Relaxed structures from a DFT study of interstitial N in a stack of orthorhombic Hf0.5Zr0.5O2 between W(001) electrodes

They can include metastable forms and reference structures, such as a clean host or a free molecule. Learned potentials proposed many of the starting structures, and made any amorphous part.

A periodic cell (Hf30NO120W78Zr30), relaxed in r2SCAN:
259
Lattice="11.3919 0 0 0.3881 11.6729 0 0.2704 -0.4301 26.0584" pbc="T T T"
W 10.19 6.891 0.031
W 9.464 11.412 0.045
W 10.87 2.385 0.082
W 3.98 3.285 0.078
W 8.301 4.191 0.056
W 11.262 0.161 1.447
W 8.683 1.977 1.425
W 10.554 4.67 1.434
W 7.983 6.474 1.438
W 9.807 9.137 1.411
W 2.8 10.014 1.44
W 7.237 10.949 1.421
W 4.222 1.084 1.55
W 1.71 2.877 1.459
W 6.148 3.766 1.462
W 3.592 5.523 1.502
W 0.986 7.374 1.451
W 5.426 8.296 1.481
W 7.609 8.706 3.041
W 5.011 10.495 3.046
W 2.066 0.626 3.099
W 6.482 1.533 3.056
W 10.902 2.429 3.097
W 3.919 3.327 3.13
W 8.344 4.218 3.104
W 1.347 5.1 3.071
W 5.787 6.018 3.069
W 10.177 6.909 3.09
W 3.196 7.789 3.056
W 0.633 9.592 3.098
W 9.453 11.382 3.075
W 7.233 10.962 4.534
W 11.277 0.164 4.6
W 4.283 1.083 4.61
W 8.692 1.973 4.585
W 1.733 2.874 4.605
W 6.131 3.775 4.612
W 10.531 4.672 4.613
W 3.569 5.569 4.638
W 7.98 6.451 4.606
W 0.983 7.349 4.608
W 5.394 8.252 4.601
W 9.827 9.142 4.588
W 2.813 10.044 4.6
W 7.619 8.717 6.06
W 6.52 1.562 6.224
W 10.899 2.431 6.199
W 1.321 5.063 6.226
W 5.795 6.008 6.22
W 3.187 7.805 6.187
W 5.003 10.486 6.161
W 9.432 11.352 6.187
W 2.083 0.612 6.273
W 3.935 3.367 6.27
W 8.299 4.221 6.258
W 10.172 6.909 6.293
W 0.621 9.587 6.288
W 7.2 10.86 7.494
W 4.34 1.124 7.606
W 11.218 0.149 7.673
W 8.917 1.984 7.688
W 1.71 2.848 7.661
W 6.103 3.823 7.726
W 10.377 4.655 7.738
W 1.076 7.296 7.665
W 5.389 8.207 7.744
W 2.912 9.977 7.718
W 3.575 5.661 7.813
W 7.942 6.673 7.778
W 9.827 9.233 7.78
N 7.502 8.705 8.216
O 9.889 1.021 9.302
O 2.029 6.243 9.288
O 4.622 6.962 9.266
O 7.362 11.391 9.358
O 4.389 0.954 9.605
O 0.925 2.477 9.642
Hf 2.332 0.723 9.745
O 6.067 3.406 9.729
O 11.008 4.829 9.744
O 3.121 10.323 9.674
O 9.696 9.695 9.809
Hf 1.757 4.337 10.23
Hf 9.091 5.862 10.181
Hf 7.705 9.56 10.2
Hf 6.294 1.417 10.265
Hf 10.343 2.818 10.293
Hf 5.507 5.29 10.356
Hf 4.21 8.759 10.373
Hf 0.883 7.48 10.537
Hf 11.036 11.121 10.479
O 3.551 4.622 11.248
O 5.972 9.137 11.286
O 1.104 -0.079 11.388
O 10.439 6.923 11.366
O 11.793 9.255 11.396
O 2.628 2.063 11.47
O 7.845 2.143 11.481
O 9.355 4.255 11.538
O 7.374 5.888 11.49
O 2.621 8.105 11.577
O 4.894 6.88 11.69
O 7.429 11.245 11.66
O 10.394 1.349 11.801
O 0.477 3.548 11.901
O 1.367 5.905 11.851
O 8.269 8.465 11.97
O 5.246 1.34 12.1
O 3.911 10.404 12.091
O 5.741 4.113 12.23
O 9.976 10.686 12.273
Zr 0.948 1.656 12.695
Zr 4.097 2.925 12.683
Zr 2.052 9.958 12.711
Zr 8.488 0.62 12.8
Zr 7.658 3.91 12.752
Zr 10.982 5.186 12.835
Zr 3.269 6.277 12.774
Zr 6.564 7.544 12.757
Zr 10.121 8.7 12.753
Zr 5.708 11 12.797
O 10.397 6.943 13.948
O 1.046 -0.07 13.967
O 2.597 2.089 14.025
O 9.451 4.46 14.045
O 3.412 4.589 13.97
O 0.541 9.091 14.013
O 5.925 9.238 13.962
O 7.063 -0.21 14.139
O 7.942 2.305 14.069
O 4.994 6.745 14.131
O 2.538 7.301 14.431
O 11.528 2.63 14.468
O 7.04 4.968 14.532
O 0.787 5.236 14.537
O 7.708 7.546 14.518
O 4.613 0.224 14.598
O 9.747 0.592 14.575
O 5.229 2.897 14.614
O 9.49 9.536 14.616
O 3.175 9.872 14.597
Hf 2.713 0.204 15.321
Hf 9.671 2.561 15.322
Hf 1.857 3.628 15.306
Hf 5.141 4.887 15.309
Hf 8.725 5.994 15.322
Hf 0.655 7.273 15.293
Hf 4.256 8.324 15.335
Hf 7.574 9.588 15.308
Hf 11.184 10.674 15.258
Hf 6.299 1.349 15.36
O 3.367 4.397 16.541
O 10.298 6.725 16.465
O 5.79 9.067 16.54
O 1.302 11.391 16.548
O 2.455 1.893 16.555
O 7.843 2.072 16.603
O 9.357 4.245 16.569
O 11.818 8.91 16.629
O 7.304 11.226 16.601
O 4.895 6.567 16.655
O 0.692 3.641 17.029
O 1.341 6.306 17.043
O 8.219 8.618 17.041
O 10.046 10.678 16.983
O 5.172 1.333 17.104
O 10.305 1.642 17.055
O 5.821 3.983 17.1
O 7.63 6 17.115
O 3.113 8.328 17.066
O 3.724 10.964 17.103
Zr 8.61 0.503 17.837
Zr 10.989 5.177 17.762
Zr 10.067 8.692 17.831
Zr 0.791 1.575 17.864
Zr 4.097 2.874 17.884
Zr 7.686 3.955 17.886
Zr 3.186 6.329 17.893
Zr 6.516 7.542 17.875
Zr 2.03 9.861 17.908
Zr 5.611 10.992 17.856
O 10.411 6.96 18.959
O 7.033 -0.159 19.107
O 1.159 -0.059 19.127
O 2.558 2.185 19.111
O 9.519 4.452 19.128
O 3.532 4.653 19.105
O 5.941 9.331 19.117
O 7.982 2.304 19.192
O 5.071 6.86 19.279
O 0.549 9.154 19.361
O 9.439 9.794 19.433
O 9.8 0.599 19.504
O 0.85 5.252 19.524
O 4.647 0.317 19.62
O 11.505 2.609 19.573
O 7.836 7.665 19.571
O 3.335 9.832 19.618
O 5.277 2.903 19.678
O 7.056 4.961 19.669
O 2.632 7.303 19.657
Hf 0.659 7.206 20.235
Hf 8.829 6.077 20.32
Hf 7.593 9.672 20.258
Hf 6.427 1.341 20.436
Hf 9.646 2.556 20.421
Hf 1.782 3.637 20.361
Hf 5.133 4.999 20.379
Hf 2.816 0.056 20.453
Hf 4.338 8.358 20.625
Hf 11.113 10.749 20.573
O 10.403 6.694 21.432
O 3.277 4.425 21.65
O 7.54 11.189 21.604
O 2.526 1.822 21.653
O 9.45 4.317 21.728
O 6.168 8.92 21.717
O 1.456 11.204 21.693
O 7.931 2.201 21.785
O 10.286 1.03 21.877
O 4.843 6.51 21.896
O 10.385 9.555 21.92
O 0.554 3.421 22.03
O 5.777 3.883 22.024
O 7.668 6.255 22.021
O 1.315 6.42 21.987
O 5.244 1.189 22.12
O 4.095 10.778 22.097
O 3.097 8.273 22.274
Zr 4.145 2.785 22.578
Zr 7.593 4.299 22.727
Zr 0.773 1.342 22.758
Zr 11.17 5.309 22.783
Zr 6.014 10.963 22.984
Zr 3.047 6.286 23.051
Zr 6.401 7.41 23.34
Zr 8.876 1.221 23.512
Zr 2.841 9.873 23.62
Zr 10.183 8.921 23.918
O 6.945 0.65 24.032
O 1.502 5.046 24.002
O 8.035 8.469 23.958
O 0.911 9.214 24.014
O 1.933 0.294 24.096
O 6.576 5.424 24.131
O 10.359 6.635 24.101
O 5.183 9.373 24.115
O 9.771 10.999 24.093
O 10.849 1.888 24.212
O 8.502 3.257 24.209
O 3.807 3.395 24.349
W 6.423 0.823 25.906
W 1.755 5.002 25.915
W 5.153 10.209 25.925
W 2.424 0.075 26.029
W 5.988 5.812 25.959
W 3.62 7.119 25.976
W 7.825 8.265 26.014
W 0.943 9.185 26.032
